Relaxed point defects in Ba6Ti5OS15 (C2221)

Each is one defect in a periodic cell, named by the atoms that it adds and removes. Nearby atoms may have rearranged, and its site needn't be the most stable one. Unless it was free, the lattice is the bulk crystal's, which may come from another functional.

One interstitial S atom (Ba24O4S61Ti20, charge -2), loosely relaxed in r2SCAN:
109
Lattice="3.3711 7.8702 0 10.1133 -7.8702 0 0 0 -23.9239" pbc="T T T"
Ti 4.651 0.049 -23.893
S 8.115 -5.484 -23.77
S 4.741 2.45 -23.776
Ba 1.359 2.298 -23.58
Ba 8.128 2.261 -23.535
S 9.74 -0.509 -22.348
S 2.994 -0.284 -22.217
S 6.364 -0.122 -22.15
S 13.131 -0.13 -22.147
Ti 11.635 -1.918 -21.758
Ti 4.898 -1.98 -21.745
S 6.505 -3.562 -21.4
S 3.022 4.179 -21.268
S 9.957 -3.744 -21.2
S 6.545 4.138 -21.193
S 8.763 1.795 -20.291
Ba 4.566 1.728 -20.104
Ba 8.451 -6.089 -19.826
Ba 8.201 -1.533 -19.717
Ba 4.836 6.322 -19.688
Ti 11.431 -3.919 -19.368
S 4.789 -1.426 -19.369
Ti 8.026 3.875 -19.36
S 11.515 -1.349 -19.344
S 1.488 1.62 -19.166
S 7.445 1.473 -18.727
O 10.002 -3.826 -18.077
O 6.661 4.206 -17.971
S 6.662 -3.924 -17.909
S 3.333 4.093 -17.872
Ti 8.818 -3.955 -16.698
Ti 5.439 3.956 -16.699
S 8.732 -6.247 -16.555
S 5.339 1.649 -16.606
S 8.624 -1.38 -16.543
S 1.883 -1.32 -16.491
Ba 5.254 -1.512 -16.246
Ba 12.031 -1.48 -16.19
Ba 2.016 1.771 -15.868
Ba 8.741 1.745 -15.727
S 10.27 -3.698 -14.794
S 6.891 4.186 -14.736
S 7.015 -3.671 -14.505
S 3.63 4.217 -14.464
Ti 8.516 -2.017 -14.207
Ti 5.16 5.848 -14.194
S 3.726 -0.208 -13.724
S 7.089 -0.209 -13.653
S 10.449 -0.248 -13.721
S 0.362 -0.182 -13.631
Ba 8.822 -5.597 -12.365
Ba 5.44 2.297 -12.331
S 2.044 2.435 -12.082
S 8.792 2.409 -12.101
Ti 2.258 0.036 -11.96
Ti 8.994 -0.001 -11.918
S 8.836 -2.415 -11.821
S 5.472 5.493 -11.797
Ba 5.453 -2.261 -11.556
Ba 12.225 -2.256 -11.532
S 0.393 0.218 -10.196
S 7.14 0.198 -10.215
S 3.753 0.293 -10.196
S 10.502 0.259 -10.198
Ti 1.82 2.031 -9.67
Ti 8.571 2.046 -9.683
S 10.47 -4.135 -9.328
S 7.086 3.718 -9.347
S 6.946 -4.136 -9.199
S 3.581 3.748 -9.182
Ba 8.767 -1.742 -7.975
Ba 5.402 6.143 -7.994
Ba 8.683 -6.313 -7.699
Ba 5.306 1.554 -7.695
S 1.984 1.378 -7.377
S 8.716 1.372 -7.396
S 5.397 -1.576 -7.268
Ti 2.126 4.026 -7.253
Ti 5.495 -3.852 -7.246
S 12.13 -1.569 -7.249
O 6.831 -4.064 -6.003
S 10.187 -4.046 -5.975
O 3.456 3.815 -5.999
S 6.828 3.822 -5.979
S 8.189 -1.612 -4.682
S 4.845 6.275 -4.703
Ti 8.069 -3.901 -4.597
S 4.839 1.36 -4.591
S 11.571 1.354 -4.595
Ti 4.7 3.993 -4.606
Ba 1.459 1.519 -4.238
Ba 8.198 1.501 -4.234
Ba 4.744 -1.731 -3.892
Ba 11.472 -1.743 -3.892
S 6.547 -4.155 -2.813
S 3.196 3.738 -2.821
S 9.775 -4.201 -2.615
S 6.412 3.692 -2.632
Ti 8.265 -5.967 -2.224
Ti 4.909 1.943 -2.242
S 13.192 0.175 -1.775
S 3.056 0.318 -1.753
S 9.795 0.266 -1.768
S 6.431 0.2 -1.732
Ba 8.097 -2.329 -0.485
Ba 4.781 5.603 -0.437
S 11.656 -2.451 -0.216
S 4.758 -2.394 -0.197
Ti 11.431 -0.035 -0.036

One interstitial S atom (Ba24O4S61Ti20, charge -1, atomic moments summing to 0.8 μB), loosely relaxed in r2SCAN:
109
Lattice="3.3711 7.8702 0 10.1133 -7.8702 0 0 0 -23.9239" pbc="T T T"
Ti 4.583 0.052 -23.868
S 8.099 -5.481 -23.771
S 4.725 2.436 -23.787
Ba 1.337 2.303 -23.57
Ba 8.123 2.247 -23.546
S 9.749 -0.491 -22.337
S 3.005 -0.276 -22.198
S 13.158 -0.154 -22.156
S 6.352 -0.139 -22.163
Ti 11.658 -1.927 -21.763
Ti 4.961 -2.046 -21.705
S 6.544 -3.6 -21.4
S 3.036 4.182 -21.281
S 9.979 -3.757 -21.189
S 6.587 4.126 -21.183
S 8.743 1.746 -20.271
Ba 4.565 1.725 -20.083
Ba 8.451 -6.111 -19.862
Ba 8.234 -1.545 -19.706
Ba 4.844 6.308 -19.669
S 4.801 -1.44 -19.378
S 11.524 -1.36 -19.357
Ti 11.439 -3.952 -19.333
Ti 8.038 3.841 -19.295
S 1.48 1.598 -19.163
S 7.433 1.469 -18.709
O 10.016 -3.83 -18.061
O 6.646 4.195 -17.971
S 6.653 -3.935 -17.922
S 3.325 4.086 -17.883
Ti 8.84 -3.968 -16.666
Ti 5.432 3.946 -16.682
S 8.711 -6.251 -16.576
S 5.319 1.646 -16.596
S 8.631 -1.394 -16.539
S 1.882 -1.332 -16.489
Ba 5.255 -1.513 -16.24
Ba 12.028 -1.48 -16.198
Ba 2.007 1.76 -15.862
Ba 8.751 1.739 -15.698
S 10.275 -3.703 -14.784
S 6.887 4.187 -14.738
S 7.029 -3.678 -14.532
S 3.628 4.213 -14.485
Ti 8.507 -2.005 -14.198
Ti 5.145 5.847 -14.191
S 10.445 -0.266 -13.711
S 3.724 -0.211 -13.726
S 7.081 -0.209 -13.662
S 0.356 -0.173 -13.643
Ba 8.813 -5.59 -12.365
Ba 5.43 2.307 -12.335
S 2.034 2.436 -12.093
S 8.787 2.401 -12.109
Ti 2.249 0.046 -11.982
Ti 8.985 -0.009 -11.913
S 8.813 -2.416 -11.81
S 5.452 5.499 -11.794
Ba 5.439 -2.262 -11.55
Ba 12.213 -2.261 -11.533
S 0.369 0.229 -10.2
S 7.122 0.206 -10.216
S 3.73 0.295 -10.198
S 10.482 0.261 -10.19
Ti 1.802 2.02 -9.678
Ti 8.551 2.045 -9.692
S 10.462 -4.134 -9.325
S 7.074 3.722 -9.346
S 6.934 -4.131 -9.202
S 3.57 3.753 -9.19
Ba 8.761 -1.733 -7.992
Ba 5.392 6.158 -8.019
Ba 8.67 -6.3 -7.687
Ba 5.291 1.56 -7.697
S 1.969 1.396 -7.381
S 8.701 1.388 -7.403
Ti 5.496 -3.84 -7.261
S 5.386 -1.57 -7.269
S 12.129 -1.554 -7.253
Ti 2.121 4.048 -7.275
O 6.83 -4.055 -6.01
S 10.184 -4.025 -5.967
O 3.459 3.83 -6.013
S 6.819 3.833 -5.967
S 8.176 -1.596 -4.684
S 4.834 6.298 -4.698
Ti 8.075 -3.88 -4.618
S 4.853 1.37 -4.582
S 11.577 1.366 -4.588
Ti 4.708 4.031 -4.648
Ba 1.467 1.544 -4.242
Ba 8.23 1.515 -4.246
Ba 4.77 -1.723 -3.91
Ba 11.49 -1.736 -3.896
S 6.571 -4.138 -2.807
S 3.233 3.745 -2.821
S 9.792 -4.185 -2.605
S 6.441 3.704 -2.618
Ti 4.967 1.969 -2.273
Ti 8.299 -5.949 -2.225
S 13.211 0.189 -1.765
S 3.086 0.307 -1.767
S 9.815 0.251 -1.787
S 6.43 0.21 -1.723
Ba 8.108 -2.315 -0.49
Ba 4.762 5.604 -0.442
S 11.643 -2.459 -0.221
S 4.75 -2.385 -0.17
Ti 11.408 -0.041 -0.036

One interstitial Ba atom (Ba25O4S60Ti20, charge +2), relaxed in r2SCAN:
109
Lattice="3.3711 7.8702 0 10.1133 -7.8702 0 0 0 -23.9239" pbc="T T T"
S 8.043 -5.503 -23.765
Ti 4.506 0.196 -23.796
Ba 8.086 2.277 -23.633
Ba 1.25 2.344 -23.437
Ba 4.73 5.471 -22.786
S 9.77 -0.398 -22.214
S 6.364 -0.166 -22.244
S 3.058 0.059 -22.005
S 13.044 -0.09 -21.932
Ti 4.975 -2.02 -21.625
S 6.467 -3.651 -21.397
Ti 11.529 -1.852 -21.434
S 9.912 -3.722 -21.045
S 2.904 4.132 -21.009
S 6.618 4.144 -20.988
Ba 8.069 -6.084 -19.848
Ba 4.764 1.77 -19.808
Ba 8.167 -1.515 -19.593
S 4.821 -1.371 -19.329
Ba 4.843 6.361 -19.329
S 11.475 -1.323 -19.188
S 8.124 1.608 -19.193
Ti 11.381 -4.08 -19.133
Ti 8.044 3.875 -19.059
S 1.346 1.552 -19.028
S 6.712 -3.818 -17.885
O 10.044 -3.815 -17.869
S 3.327 4.035 -17.787
O 6.73 4.067 -17.808
S 8.648 -6.288 -16.57
S 5.322 1.561 -16.571
Ti 8.808 -4.028 -16.522
S 8.628 -1.392 -16.482
Ti 5.403 3.813 -16.49
S 1.914 -1.401 -16.382
Ba 5.235 -1.557 -16.145
Ba 11.997 -1.543 -16.096
Ba 1.937 1.702 -15.753
Ba 8.706 1.696 -15.796
S 10.255 -3.747 -14.668
S 6.889 4.099 -14.636
S 7.017 -3.724 -14.538
S 3.663 4.097 -14.483
Ti 8.477 -2.007 -14.193
Ti 5.143 5.764 -14.088
S 3.687 -0.28 -13.701
S 10.4 -0.293 -13.715
S 7.038 -0.237 -13.653
S 3.669 7.59 -13.627
Ba 8.725 -5.624 -12.366
Ba 5.396 2.251 -12.289
S 1.947 2.364 -12.151
S 8.751 2.347 -12.135
Ti 2.178 0.021 -12.014
Ti 8.942 -0.058 -11.937
S 8.753 -2.437 -11.786
S 5.397 5.462 -11.734
Ba 5.405 -2.31 -11.563
Ba 12.111 -2.322 -11.583
S 0.297 0.176 -10.206
S 7.078 0.177 -10.22
S 10.449 0.213 -10.205
S 3.662 0.257 -10.214
Ti 1.758 1.905 -9.724
Ti 8.56 1.95 -9.747
S 3.57 3.688 -9.393
S 7.128 3.683 -9.364
S 6.987 -4.21 -9.306
S 10.479 -4.176 -9.33
Ba 5.391 6.101 -8.159
Ba 8.757 -1.764 -8.095
Ba 5.3 1.512 -7.821
Ba 8.666 -6.358 -7.713
Ti 2.182 3.99 -7.514
Ti 5.566 -3.906 -7.433
S 5.419 -1.64 -7.388
S 8.75 1.338 -7.436
S 1.974 1.38 -7.417
S 12.124 -1.633 -7.296
O 3.683 3.752 -6.376
O 6.921 -4.098 -6.129
S 6.934 3.746 -6.061
S 10.227 -4.063 -5.99
Ti 4.819 3.851 -4.988
S 4.955 6.225 -4.906
Ti 8.17 -3.925 -4.809
S 8.202 -1.636 -4.723
S 4.9 1.282 -4.72
S 11.635 1.378 -4.514
Ba 8.35 1.44 -4.327
Ba 1.42 1.473 -4.32
Ba 4.979 -1.797 -4.2
Ba 11.411 -1.75 -4.042
S 3.263 3.664 -3.19
S 6.636 -4.132 -2.839
S 6.626 3.524 -2.791
S 9.905 -4.127 -2.518
Ti 5.031 1.898 -2.432
Ti 8.323 -5.684 -2.201
Ba 4.906 5.811 -1.999
S 6.359 0.124 -1.77
S 3.082 0.514 -1.766
S 9.781 -7.571 -1.702
S 9.796 0.135 -1.74
Ba 8.019 -2.277 -0.364
S 11.821 -2.419 -0.086
S 4.383 -2.287 -0.071
Ti 11.378 -0.132 -0.113
S 4.771 2.563 -0.004

One interstitial Ti atom (Ba24O4S60Ti21, charge +4), loosely relaxed in r2SCAN:
109
Lattice="3.3711 7.8702 0 10.1133 -7.8702 0 0 0 -23.9239" pbc="T T T"
S 5.235 -2.304 -23.879
Ti 11.531 0.223 -23.902
S 8.132 -5.342 -23.848
S 4.655 2.477 -23.845
Ba 1.33 2.299 -23.622
S 3.103 -0.532 -22.159
S 13.11 -0.212 -22.146
S 9.699 0.253 -22.033
S 6.402 0.435 -22.018
Ti 4.515 -2.329 -21.681
Ti 11.706 -2.199 -21.667
S 3.122 4.104 -21.344
S 6.173 -4.228 -21.237
S 9.976 -3.78 -21.176
Ti 8.112 1.689 -21.149
S 6.504 3.767 -21.083
Ba 8.344 -6.209 -19.815
Ba 4.499 1.633 -19.728
Ba 8.237 -1.784 -19.596
Ba 4.755 6.253 -19.592
S 4.917 -1.578 -19.461
S 11.529 -1.458 -19.386
S 1.372 1.526 -19.229
Ti 11.409 -4.045 -19.13
Ti 8.127 3.902 -18.995
S 8.021 1.372 -18.948
O 10.047 -3.867 -17.932
S 3.303 3.988 -17.877
S 6.67 -3.986 -17.793
O 6.759 4.037 -17.836
S 8.686 -6.315 -16.564
S 5.307 1.556 -16.584
S 8.617 -1.472 -16.507
S 1.939 -1.438 -16.515
Ti 8.881 -4.058 -16.443
Ti 5.463 3.814 -16.442
Ba 11.991 -1.556 -16.172
Ba 5.26 -1.558 -16.109
Ba 1.982 1.664 -15.782
Ba 8.73 1.643 -15.631
S 10.317 -3.774 -14.665
S 3.698 4.135 -14.578
S 6.914 4.095 -14.647
S 7.082 -3.767 -14.534
Ti 5.114 5.902 -14.165
Ti 8.484 -2.002 -14.133
S 3.644 -0.305 -13.706
S 7.019 -0.264 -13.652
S 10.385 -0.338 -13.695
S 3.653 7.631 -13.684
Ba 8.752 -5.625 -12.328
Ba 5.359 2.263 -12.327
S 8.738 2.35 -12.129
S 2.001 2.364 -12.132
Ti 2.185 -0.027 -11.896
Ti 8.929 -0.044 -11.877
S 8.731 -2.441 -11.768
S 5.357 5.45 -11.786
Ba 12.131 -2.304 -11.56
Ba 5.37 -2.307 -11.548
S 0.321 0.207 -10.232
S 3.686 0.241 -10.185
S 7.062 0.198 -10.218
S 10.432 0.234 -10.182
Ti 1.767 2.021 -9.731
Ti 8.499 2.018 -9.725
S 10.44 -4.142 -9.353
S 6.923 -4.154 -9.26
S 3.563 3.711 -9.265
S 7.059 3.718 -9.343
Ba 8.725 -1.713 -8.073
Ba 5.35 6.156 -8.074
Ba 8.652 -6.337 -7.754
Ba 5.269 1.526 -7.718
Ti 5.528 -3.858 -7.373
S 1.931 1.403 -7.42
S 8.679 1.4 -7.417
Ti 2.143 4.018 -7.395
S 5.346 -1.604 -7.288
S 12.088 -1.6 -7.314
O 6.853 -4.054 -6.079
O 3.462 3.819 -6.084
S 10.142 -4.022 -6.033
S 6.763 3.842 -6.01
Ti 8.152 -3.833 -4.791
Ti 4.747 4.034 -4.798
S 4.753 6.287 -4.651
S 8.16 -1.581 -4.624
S 11.584 1.348 -4.641
S 4.813 1.385 -4.559
Ba 8.188 1.509 -4.369
Ba 1.481 1.512 -4.306
Ba 4.758 -1.73 -4.026
Ba 11.523 -1.74 -4.039
S 6.571 -4.154 -2.868
S 3.153 3.746 -2.84
S 9.843 -4.207 -2.704
S 6.413 3.75 -2.62
Ti 8.253 -5.84 -2.429
Ti 4.793 2.152 -2.337
S 6.382 0.243 -1.761
S 9.916 0.269 -1.808
S 9.796 -7.614 -1.723
S 3.094 0.19 -1.675
Ba 8.261 -2.209 -0.841
Ba 4.594 5.636 -0.518
Ba 8.225 2.469 -0.419
S 11.342 -2.295 -0.073
Ti 4.743 0.129 -0.064

One interstitial Ti atom (Ba24O4S60Ti21, charge +3, atomic moments summing to 0.8 μB), relaxed in r2SCAN:
109
Lattice="3.3711 7.8702 0 10.1133 -7.8702 0 0 0 -23.9239" pbc="T T T"
S 5.193 -2.282 -23.897
S 8.125 -5.313 -23.834
Ti 11.413 0.26 -23.8
S 4.649 2.467 -23.821
Ba 1.32 2.307 -23.621
S 3.108 -0.503 -22.136
S 13.109 -0.205 -22.146
S 9.714 0.279 -22.039
S 6.449 0.365 -21.992
Ti 11.715 -2.186 -21.669
Ti 4.605 -2.325 -21.631
S 3.129 4.114 -21.349
S 6.198 -4.184 -21.238
S 9.97 -3.77 -21.184
S 6.543 3.745 -21.176
Ti 8.071 1.734 -21.121
Ba 8.324 -6.198 -19.778
Ba 4.511 1.65 -19.743
Ba 8.209 -1.764 -19.605
Ba 4.789 6.238 -19.59
S 4.888 -1.532 -19.409
S 11.525 -1.454 -19.388
Ti 11.383 -4.044 -19.152
S 1.372 1.528 -19.241
Ti 8.084 3.907 -19.097
S 8.082 1.37 -18.929
O 10.007 -3.876 -17.972
O 6.594 4.026 -18.006
S 3.263 3.993 -17.873
S 6.677 -3.968 -17.827
S 5.281 1.55 -16.595
Ti 5.443 3.816 -16.555
S 8.729 -6.333 -16.545
Ti 8.837 -4.072 -16.489
S 1.923 -1.423 -16.527
S 8.653 -1.443 -16.519
Ba 12.001 -1.554 -16.166
Ba 5.282 -1.55 -16.143
Ba 1.978 1.662 -15.775
Ba 8.75 1.659 -15.663
S 10.3 -3.768 -14.702
S 6.906 4.093 -14.74
S 7.079 -3.747 -14.55
S 3.684 4.129 -14.576
Ti 8.509 -1.993 -14.181
Ti 5.125 5.86 -14.195
S 3.67 -0.319 -13.713
S 7.045 -0.257 -13.668
S 10.41 -0.325 -13.696
S 3.682 7.615 -13.674
Ba 5.38 2.245 -12.363
Ba 8.772 -5.63 -12.349
S 2.017 2.352 -12.128
S 8.748 2.352 -12.126
Ti 2.213 -0.057 -11.916
Ti 8.948 -0.062 -11.884
S 8.754 -2.444 -11.789
S 5.393 5.423 -11.806
Ba 5.401 -2.312 -11.553
Ba 12.155 -2.316 -11.566
S 0.336 0.189 -10.228
S 3.698 0.231 -10.186
S 7.074 0.194 -10.22
S 10.443 0.236 -10.181
Ti 1.772 2.002 -9.734
Ti 8.507 2.016 -9.726
S 10.443 -4.157 -9.356
S 7.066 3.718 -9.333
S 6.92 -4.15 -9.236
S 3.559 3.711 -9.241
Ba 8.73 -1.725 -8.057
Ba 5.352 6.148 -8.055
Ba 8.655 -6.338 -7.745
Ba 5.272 1.527 -7.717
Ti 5.507 -3.856 -7.353
S 1.938 1.393 -7.41
S 8.679 1.391 -7.411
Ti 2.127 4.011 -7.376
S 5.343 -1.6 -7.263
S 12.083 -1.603 -7.298
O 6.838 -4.057 -6.063
O 3.445 3.818 -6.059
S 10.134 -4.029 -6.013
S 6.759 3.835 -5.986
Ti 8.119 -3.843 -4.755
Ti 4.722 4.035 -4.764
S 4.756 6.291 -4.653
S 8.154 -1.582 -4.614
S 11.587 1.342 -4.632
S 4.818 1.385 -4.55
Ba 8.2 1.51 -4.354
Ba 1.495 1.519 -4.297
Ba 11.525 -1.75 -4.023
Ba 4.76 -1.731 -3.997
S 6.578 -4.164 -2.857
S 3.167 3.738 -2.819
S 9.84 -4.202 -2.69
S 6.405 3.764 -2.606
Ti 8.322 -5.902 -2.4
Ti 4.842 2.113 -2.313
S 9.907 0.286 -1.784
S 3.078 0.186 -1.672
S 13.157 0.245 -1.7
S 6.373 0.265 -1.734
Ba 8.234 -2.197 -0.851
Ba 4.595 5.639 -0.477
Ba 8.211 2.507 -0.399
S 11.331 -2.276 -0.068
Ti 4.661 0.115 -0.004

O in place of one Ba atom (Ba23O5S60Ti20, charge +2), loosely relaxed in r2SCAN:
108
Lattice="3.3711 7.8702 0 10.1133 -7.8702 0 0 0 -23.9239" pbc="T T T"
Ba 8.206 -2.326 -23.885
S 4.876 2.414 -23.87
S 7.984 -5.544 -23.839
Ti 11.635 -0.048 -23.657
Ti 4.711 0.056 -23.587
Ba 8.175 2.252 -23.379
O 10.037 -3.55 -22.262
S 13.175 -0.357 -22.075
S 9.86 -0.292 -22.099
S 3.043 -0.244 -22.13
S 6.457 -0.201 -22.123
Ti 11.399 -2.297 -21.667
Ti 4.755 -2.222 -21.595
S 2.883 3.983 -21.266
S 6.431 -3.728 -21.24
S 6.522 4.067 -21.065
S 9.714 -3.798 -20.663
Ba 11.437 1.551 -19.867
Ba 4.734 1.681 -19.914
Ba 8.051 -1.427 -19.556
Ba 4.758 6.278 -19.641
S 11.616 -1.465 -19.345
S 4.764 -1.4 -19.338
Ti 11.674 -4.146 -19.154
S 8.145 1.598 -19.237
S 1.538 1.472 -19.067
Ti 8.167 3.853 -19.114
O 10.199 -3.89 -17.96
S 6.777 -3.853 -17.882
S 3.469 3.99 -17.826
O 6.87 4.045 -17.811
Ti 8.944 -4.033 -16.657
S 8.708 -6.297 -16.626
S 5.416 1.56 -16.599
S 1.95 -1.428 -16.494
S 8.691 -1.434 -16.524
Ti 5.562 3.816 -16.53
Ba 5.271 -1.559 -16.182
Ba 12.034 -1.546 -16.229
Ba 2.021 1.675 -15.826
Ba 8.762 1.686 -15.843
S 10.319 -3.753 -14.735
S 7.059 -3.743 -14.563
S 6.948 4.131 -14.633
S 3.698 4.13 -14.543
Ti 8.535 -2.087 -14.224
Ti 5.145 5.832 -14.21
S 10.478 -0.289 -13.777
S 3.721 -0.265 -13.729
S 0.35 -0.219 -13.691
S 7.11 -0.241 -13.718
Ba 8.792 -5.611 -12.398
Ba 5.415 2.267 -12.383
S 8.792 2.382 -12.192
Ti 8.983 -0.019 -12.074
S 1.998 2.401 -12.128
Ti 2.222 -0.01 -12.014
S 8.803 -2.417 -11.826
S 5.404 5.485 -11.79
Ba 5.42 -2.293 -11.606
Ba 12.157 -2.29 -11.611
S 7.069 0.199 -10.31
S 10.443 0.261 -10.268
S 0.319 0.206 -10.238
S 3.684 0.303 -10.229
Ti 8.522 1.94 -9.825
Ti 1.772 1.956 -9.748
S 7.093 3.691 -9.458
S 6.98 -4.179 -9.29
S 10.465 -4.16 -9.343
S 3.569 3.754 -9.259
Ba 8.764 -1.693 -8.254
Ba 5.381 6.167 -8.176
Ba 8.667 -6.384 -7.786
Ba 5.293 1.542 -7.808
S 5.352 -1.596 -7.567
Ti 5.493 -3.874 -7.519
S 8.696 1.393 -7.496
S 1.962 1.402 -7.401
Ti 2.129 4.027 -7.44
S 12.025 -1.591 -7.291
S 6.701 3.876 -6.185
O 3.391 3.87 -6.07
S 10.141 -4.081 -5.993
O 6.595 -4.014 -6.009
S 8.137 -1.512 -4.994
Ti 8.104 -3.781 -4.947
Ti 4.741 4.044 -4.868
S 4.87 1.487 -4.655
S 4.824 6.319 -4.71
S 11.496 1.435 -4.613
Ba 4.836 -1.802 -4.465
Ba 8.239 1.581 -4.455
Ba 1.488 1.521 -4.278
Ba 11.476 -1.683 -4.027
S 3.244 3.79 -2.844
S 6.938 -3.905 -2.691
S 6.659 3.713 -2.693
S 9.021 -3.916 -2.625
Ti 4.939 2.285 -2.335
Ti 8.014 -6.228 -2.199
S 3.791 0.009 -1.974
S 5.881 -0.038 -1.967
S 9.589 0.219 -1.841
S 13.129 0.2 -1.842
S 11.583 -2.299 -0.273
Ba 4.709 5.595 -0.284
S 4.751 -2.424 -0.016

O in place of one Ba atom (Ba23O5S60Ti20, charge +4), loosely relaxed in r2SCAN:
108
Lattice="3.3711 7.8702 0 10.1133 -7.8702 0 0 0 -23.9239" pbc="T T T"
S 7.82 -5.545 -23.863
Ti 4.674 -0.209 -23.855
Ti 11.725 -0.045 -23.654
S 4.721 2.374 -23.656
Ba 1.502 2.306 -23.553
Ba 7.98 2.267 -23.177
S 9.84 -0.211 -22.257
S 3.056 -0.313 -22.18
S 6.374 -0.277 -22.122
S 13.233 -0.165 -22.066
Ti 11.395 -2.179 -21.573
Ti 4.81 -2.04 -21.473
S 2.968 4.187 -21.288
S 9.814 -3.782 -21.245
S 6.375 -3.697 -21.237
S 6.49 4.172 -21.107
Ba 8.06 -6.124 -19.853
Ba 4.691 1.746 -19.922
Ba 8.15 -1.557 -19.593
Ba 4.745 6.299 -19.597
S 11.419 -1.387 -19.382
S 4.756 -1.364 -19.281
S 1.322 1.568 -19.298
S 8.07 1.562 -19.286
Ti 11.435 -4.064 -19.166
Ti 8.02 3.81 -19.158
O 10.016 -3.829 -17.987
S 6.648 -3.849 -17.871
S 3.25 4.019 -17.896
O 6.686 4.032 -17.927
S 5.264 1.589 -16.654
S 8.654 -6.283 -16.623
Ti 8.797 -4.024 -16.603
S 1.876 -1.424 -16.523
S 8.607 -1.396 -16.489
Ti 5.455 3.844 -16.524
Ba 11.969 -1.529 -16.178
Ba 5.231 -1.524 -16.146
Ba 1.955 1.686 -15.841
Ba 8.684 1.704 -15.823
S 10.242 -3.74 -14.731
S 6.889 4.115 -14.707
S 3.655 4.145 -14.587
S 7.007 -3.72 -14.529
Ti 8.49 -2.056 -14.197
Ti 5.081 5.882 -14.188
S 3.634 -0.269 -13.747
S 10.407 -0.25 -13.691
S 3.645 7.653 -13.712
S 7.052 -0.215 -13.633
Ba 8.745 -5.596 -12.353
Ba 5.359 2.3 -12.38
S 1.994 2.431 -12.138
S 8.71 2.416 -12.083
Ti 8.903 -0.035 -11.979
Ti 2.174 0.053 -11.985
S 8.754 -2.403 -11.785
S 5.353 5.481 -11.804
Ba 5.379 -2.263 -11.576
Ba 12.117 -2.26 -11.501
S 0.295 0.257 -10.308
S 3.691 0.269 -10.258
S 7.05 0.229 -10.159
S 10.353 0.297 -10.143
Ti 8.498 1.998 -9.754
Ti 1.786 2.043 -9.722
S 10.419 -4.154 -9.33
S 7.127 3.753 -9.281
S 6.998 -4.125 -9.201
S 3.543 3.666 -9.203
Ba 5.328 6.16 -8.408
Ba 8.763 -1.654 -8.024
Ba 8.717 -6.404 -7.793
Ba 5.224 1.494 -7.749
S 12.092 -1.683 -7.482
Ti 5.646 -3.827 -7.375
S 1.899 1.325 -7.445
S 8.557 1.559 -7.253
Ti 2.048 3.989 -7.319
S 5.368 -1.595 -7.196
S 10.057 -4.116 -5.974
O 6.893 -4.017 -5.976
O 3.249 3.672 -5.9
S 6.568 4.11 -5.913
O 12.629 0.381 -5.169
S 5.542 5.785 -5.23
Ti 8.18 -3.685 -4.7
S 8.158 -1.464 -4.602
Ti 4.456 3.693 -4.552
S 11.393 0.958 -4.525
S 4.83 1.352 -4.529
Ba 1.553 1.44 -4.332
Ba 7.961 1.618 -4.212
Ba 4.956 -1.727 -3.736
S 10.576 -0.211 -3.178
S 6.615 -4.326 -2.89
S 9.848 -4.239 -2.724
S 3.141 3.681 -2.675
S 6.338 3.744 -2.563
Ti 8.337 -5.755 -2.158
Ti 4.94 2.02 -2.008
S 3.142 0.229 -1.755
S 13.144 0.255 -1.709
S 6.574 0.274 -1.613
Ba 4.744 5.557 -0.332
S 4.776 -2.49 -0.165
S 11.481 -2.321 -0.154
Ba 8.069 -2.322 -0.124
